Relaxed surfaces of Sr2Cu5Al5 (Cmmm)

Miller indices refer to the conventional cell with roughly a = 5.4 Å, b = 9.3 Å, c = 8.3 Å. A slab's termination, or an adsorbate's site, needn't be the most stable one. Unless it was free, the lattice is the bulk crystal's, which may come from another functional.

A (110) slab (10 Al, 10 Cu and 4 Sr atoms), relaxed in r2SCAN with the first 12 atoms held:
24
Lattice="5.4356 0 0 0 8.2346 0 0 0 23.2351" pbc="T T F"
Cu 5.43 2.039 6.781
Cu 5.43 6.195 6.781
Al 1.368 4.117 7.14
Al 4.067 4.117 7.121
Al 1.382 0 7.228
Cu 4.126 0 7.398
Cu 2.733 2.07 7.768
Cu 2.733 6.164 7.768
Al 2.718 0 9.587
Sr 0 2.047 9.587
Al 2.718 4.117 9.587
Sr 0 6.187 9.587
Cu 2.716 2.066 11.208
Cu 2.716 6.168 11.208
Cu 1.379 0 11.886
Al 4.005 0 11.932
Al 1.377 4.117 11.958
Al 4.067 4.117 11.967
Cu 0.005 2.059 12.656
Cu 0.005 6.175 12.656
Al 0.071 0 14.058
Al 0.019 4.117 14.243
Sr 2.729 2.071 14.41
Sr 2.729 6.163 14.41

A (110) slab (10 Al, 10 Cu and 4 Sr atoms), relaxed in r2SCAN with the first 12 atoms held:
24
Lattice="5.4356 0 0 0 8.2346 0 0 0 23.2351" pbc="T T F"
Sr 2.722 2.07 6.349
Sr 2.722 6.165 6.349
Al 0.008 4.117 6.509
Al 0.059 0 6.637
Cu 0 2.063 8.067
Cu 0 6.172 8.067
Cu 1.351 0 8.799
Al 4.069 0 8.799
Al 1.351 4.117 8.799
Al 4.069 4.117 8.799
Cu 2.72 2.049 9.587
Cu 2.72 6.186 9.587
Al 2.713 0 11.147
Sr 0.01 2.048 11.128
Sr 0.01 6.186 11.128
Al 2.717 4.117 11.201
Cu 2.738 2.071 12.968
Cu 2.738 6.163 12.968
Cu 4.129 0 13.329
Al 1.384 0 13.503
Al 1.369 4.117 13.617
Al 4.073 4.117 13.634
Cu 5.43 2.037 13.944
Cu 5.43 6.198 13.944

A (110) slab with H added as an adsorbate (20 Al, 20 Cu, 1 H and 8 Sr atoms), relaxed in r2SCAN with the first 24 atoms held:
49
Lattice="5.4356 8.2346 0 -5.4356 8.2346 0 0 0 23.2351" pbc="T T F"
Cu -0.006 2.039 6.781
Cu -0.006 6.195 6.781
Cu -0.006 10.274 6.781
Cu -0.006 14.43 6.781
Al -1.368 4.117 7.121
Al 1.368 4.117 7.14
Al -1.368 12.352 7.121
Al 1.368 12.352 7.14
Al -4.054 8.235 7.228
Al 1.382 8.235 7.228
Cu -1.31 8.235 7.398
Cu 4.126 8.235 7.398
Cu -2.703 6.164 7.768
Cu 2.733 6.164 7.768
Cu -2.703 10.305 7.768
Cu 2.733 10.305 7.768
Sr 0 2.047 9.587
Al -2.718 4.117 9.587
Al 2.718 4.117 9.587
Sr 0 6.187 9.587
Al -2.718 8.235 9.587
Al 2.718 8.235 9.587
Sr 0 10.282 9.587
Sr 0 14.422 9.587
Cu -2.733 6.176 11.202
Cu 2.715 6.165 11.218
Cu -2.733 10.293 11.202
Cu 2.715 10.304 11.218
Cu -4.08 8.235 11.888
Al -1.442 8.235 11.939
Cu 1.411 8.235 11.897
Al 4.054 8.235 11.866
Al -1.362 4.116 11.954
Al 1.381 4.107 11.95
Al -1.362 12.353 11.954
Al 1.381 12.362 11.95
Cu 0.008 2.045 12.679
Cu 0.031 6.169 12.652
Cu 0.031 10.3 12.652
Cu 0.008 14.425 12.679
Al 0.077 8.235 14.033
Al -5.383 8.235 14.126
Al 0.028 4.1 14.23
Al 0.028 12.369 14.23
Sr -2.685 6.162 14.399
Sr 2.756 6.205 14.403
Sr -2.685 10.308 14.399
Sr 2.756 10.265 14.403
H 4.088 8.235 15.153

A (110) slab with H added as an adsorbate (20 Al, 20 Cu, 1 H and 8 Sr atoms), relaxed in r2SCAN with the first 24 atoms held:
49
Lattice="5.4356 8.2346 0 -5.4356 8.2346 0 0 0 23.2351" pbc="T T F"
Cu -0.006 2.039 6.781
Cu -0.006 6.195 6.781
Cu -0.006 10.274 6.781
Cu -0.006 14.43 6.781
Al -1.368 4.117 7.121
Al 1.368 4.117 7.14
Al -1.368 12.352 7.121
Al 1.368 12.352 7.14
Al -4.054 8.235 7.228
Al 1.382 8.235 7.228
Cu -1.31 8.235 7.398
Cu 4.126 8.235 7.398
Cu -2.703 6.164 7.768
Cu 2.733 6.164 7.768
Cu -2.703 10.305 7.768
Cu 2.733 10.305 7.768
Sr 0 2.047 9.587
Al -2.718 4.117 9.587
Al 2.718 4.117 9.587
Sr 0 6.187 9.587
Al -2.718 8.235 9.587
Al 2.718 8.235 9.587
Sr 0 10.282 9.587
Sr 0 14.422 9.587
Cu -2.688 6.174 11.222
Cu 2.726 6.166 11.208
Cu -2.688 10.295 11.222
Cu 2.726 10.303 11.208
Cu 1.345 8.235 11.842
Al 1.374 4.125 11.945
Cu -4.012 8.235 11.92
Al -1.401 8.235 11.907
Al 3.979 8.235 11.939
Al 1.374 12.344 11.945
Al -1.367 4.122 11.963
Al -1.367 12.347 11.963
Cu -0.012 2.067 12.656
Cu -0.014 6.195 12.68
Cu -0.014 10.274 12.68
Cu -0.012 14.402 12.656
Al -5.36 8.235 14.031
Al 0.089 8.235 14.096
Al 0.024 4.137 14.235
Al 0.024 12.332 14.235
Sr -2.718 6.16 14.404
Sr 2.715 6.195 14.413
Sr -2.718 10.309 14.404
Sr 2.715 10.274 14.413
H 1.443 8.235 15.181

A (110) slab with H added as an adsorbate (20 Al, 20 Cu, 1 H and 8 Sr atoms), relaxed in r2SCAN with the first 24 atoms held:
49
Lattice="5.4356 8.2346 0 -5.4356 8.2346 0 0 0 23.2351" pbc="T T F"
Cu -0.006 2.039 6.781
Cu -0.006 6.195 6.781
Cu -0.006 10.274 6.781
Cu -0.006 14.43 6.781
Al -1.368 4.117 7.121
Al 1.368 4.117 7.14
Al -1.368 12.352 7.121
Al 1.368 12.352 7.14
Al -4.054 8.235 7.228
Al 1.382 8.235 7.228
Cu -1.31 8.235 7.398
Cu 4.126 8.235 7.398
Cu -2.703 6.164 7.768
Cu 2.733 6.164 7.768
Cu -2.703 10.305 7.768
Cu 2.733 10.305 7.768
Sr 0 2.047 9.587
Al -2.718 4.117 9.587
Al 2.718 4.117 9.587
Sr 0 6.187 9.587
Al -2.718 8.235 9.587
Al 2.718 8.235 9.587
Sr 0 10.282 9.587
Sr 0 14.422 9.587
Cu -2.722 6.171 11.206
Cu 2.721 6.169 11.201
Cu -2.747 10.306 11.216
Cu 2.749 10.303 11.211
Al 1.362 4.132 11.949
Cu -4.068 8.231 11.889
Al -1.454 8.241 11.936
Cu 1.391 8.241 11.89
Al 4.017 8.23 11.922
Al 1.383 12.342 11.941
Al -1.361 4.135 11.96
Al -1.377 12.343 11.951
Cu -0.003 2.058 12.614
Cu -0.005 6.191 12.633
Cu 0.009 14.393 12.623
Cu -0.004 10.289 12.659
Al 0.066 8.244 14.046
Al -5.367 8.192 14.06
Al 0.02 12.339 14.214
H 0.001 2.203 14.276
Al 0.017 4.173 14.28
Sr -2.716 6.168 14.409
Sr 2.735 6.166 14.405
Sr -2.753 10.312 14.409
Sr 2.759 10.312 14.408

A (010) slab (10 Al, 10 Cu and 4 Sr atoms), relaxed in r2SCAN with the first 12 atoms held:
24
Lattice="5.4202 0 0 0 8.2346 0 0 0 23.2443" pbc="T T F"
Cu 0 2.043 6.773
Cu 0 6.191 6.773
Al 1.365 4.117 7.104
Al 4.055 4.117 7.104
Al 1.365 0 7.28
Al 4.055 0 7.28
Cu 2.71 2.076 7.653
Cu 2.71 6.159 7.653
Cu 2.71 0 9.582
Sr 0 2.047 9.582
Al 2.71 4.117 9.582
Sr 0 6.187 9.582
Cu 2.71 2.06 11.249
Cu 2.71 6.175 11.249
Al 1.392 0 11.911
Al 4.028 0 11.911
Al 1.371 4.117 11.971
Al 4.05 4.117 11.971
Cu 0 2.074 12.656
Cu 0 6.16 12.656
Cu 0 0 13.966
Al 0 4.117 14.27
Sr 2.71 2.058 14.422
Sr 2.71 6.176 14.422

A (010) slab (10 Al, 10 Cu and 4 Sr atoms), relaxed in r2SCAN with the first 12 atoms held:
24
Lattice="5.4202 0 0 0 8.2346 0 0 0 23.2443" pbc="T T F"
Sr 2.71 2.063 6.35
Sr 2.71 6.171 6.35
Al 0 4.117 6.497
Cu 0 0 6.751
Cu 0 2.076 8.083
Cu 0 6.159 8.083
Al 1.355 0 8.806
Al 4.065 0 8.806
Al 1.355 4.117 8.806
Al 4.065 4.117 8.806
Cu 2.71 2.049 9.582
Cu 2.71 6.186 9.582
Sr 0 2.067 11.143
Sr 0 6.167 11.143
Cu 2.71 0 11.189
Al 2.71 4.117 11.239
Cu 2.71 2.079 13.095
Cu 2.71 6.156 13.095
Al 1.363 0 13.455
Al 4.058 0 13.455
Al 1.361 4.117 13.673
Al 4.059 4.117 13.673
Cu 0 2.04 13.968
Cu 0 6.195 13.968

A (010) slab with H added as an adsorbate (20 Al, 20 Cu, 1 H and 8 Sr atoms), relaxed in r2SCAN with the first 24 atoms held:
49
Lattice="5.4202 8.2346 0 -5.4202 8.2346 0 0 0 23.2443" pbc="T T F"
Cu 0 2.043 6.773
Cu 0 6.191 6.773
Cu 0 10.278 6.773
Cu 0 14.426 6.773
Al -1.365 4.117 7.104
Al 1.365 4.117 7.104
Al -1.365 12.352 7.104
Al 1.365 12.352 7.104
Al -4.055 8.235 7.28
Al -1.365 8.235 7.28
Al 1.365 8.235 7.28
Al 4.055 8.235 7.28
Cu -2.71 6.159 7.653
Cu 2.71 6.159 7.653
Cu -2.71 10.31 7.653
Cu 2.71 10.31 7.653
Sr 0 2.047 9.582
Al -2.71 4.117 9.582
Al 2.71 4.117 9.582
Sr 0 6.187 9.582
Cu -2.71 8.235 9.582
Cu 2.71 8.235 9.582
Sr 0 10.282 9.582
Sr 0 14.422 9.582
Cu -2.742 6.19 11.24
Cu 2.7 6.171 11.249
Cu -2.742 10.279 11.239
Cu 2.7 10.298 11.249
Al 4.037 8.235 11.832
Al -1.425 8.235 11.875
Al 1.397 8.235 11.915
Al -1.379 4.123 11.962
Al 1.373 4.116 11.965
Al -4.094 8.235 12.048
Al -1.379 12.346 11.962
Al 1.373 12.353 11.965
Cu -0.011 2.072 12.633
Cu 0.013 6.163 12.65
Cu 0.013 10.306 12.65
Cu -0.011 14.397 12.633
Cu -0.055 8.234 13.938
Cu 5.207 8.235 14.067
Al 0.002 4.109 14.241
Al 0.002 12.36 14.241
Sr -2.704 6.17 14.404
Sr 2.746 6.247 14.442
Sr 2.746 10.222 14.441
Sr -2.704 10.299 14.404
H 4.141 8.235 15.299

A (010) slab with H added as an adsorbate (20 Al, 20 Cu, 1 H and 8 Sr atoms), relaxed in r2SCAN with the first 24 atoms held:
49
Lattice="5.4202 8.2346 0 -5.4202 8.2346 0 0 0 23.2443" pbc="T T F"
Cu 0 2.043 6.773
Cu 0 6.191 6.773
Cu 0 10.278 6.773
Cu 0 14.426 6.773
Al -1.365 4.117 7.104
Al 1.365 4.117 7.104
Al -1.365 12.352 7.104
Al 1.365 12.352 7.104
Al -4.055 8.235 7.28
Al -1.365 8.235 7.28
Al 1.365 8.235 7.28
Al 4.055 8.235 7.28
Cu -2.71 6.159 7.653
Cu 2.71 6.159 7.653
Cu -2.71 10.31 7.653
Cu 2.71 10.31 7.653
Sr 0 2.047 9.582
Al -2.71 4.117 9.582
Al 2.71 4.117 9.582
Sr 0 6.187 9.582
Cu -2.71 8.235 9.582
Cu 2.71 8.235 9.582
Sr 0 10.282 9.582
Sr 0 14.422 9.582
Cu 2.717 6.178 11.237
Cu -2.703 10.291 11.237
Cu -2.693 6.175 11.261
Cu 2.728 10.294 11.261
Al -1.361 4.117 11.908
Al 1.355 4.117 11.922
Al -4.023 8.239 11.893
Al -1.388 8.234 11.905
Al 1.397 8.23 11.893
Al 4.032 8.235 11.905
Al -1.384 12.352 11.976
Al 1.397 12.352 11.994
Cu 0 2.1 12.682
Cu 0 6.135 12.682
Cu -0.004 10.303 12.656
Cu -0.004 14.401 12.656
Cu 0.015 8.215 13.957
Cu -5.405 8.255 13.957
Al 0.02 4.117 14.281
Al -0.002 12.352 14.257
Sr -2.714 6.192 14.412
Sr 2.703 6.153 14.418
Sr -2.718 10.316 14.418
Sr 2.706 10.277 14.412
H 1.449 4.117 15.263
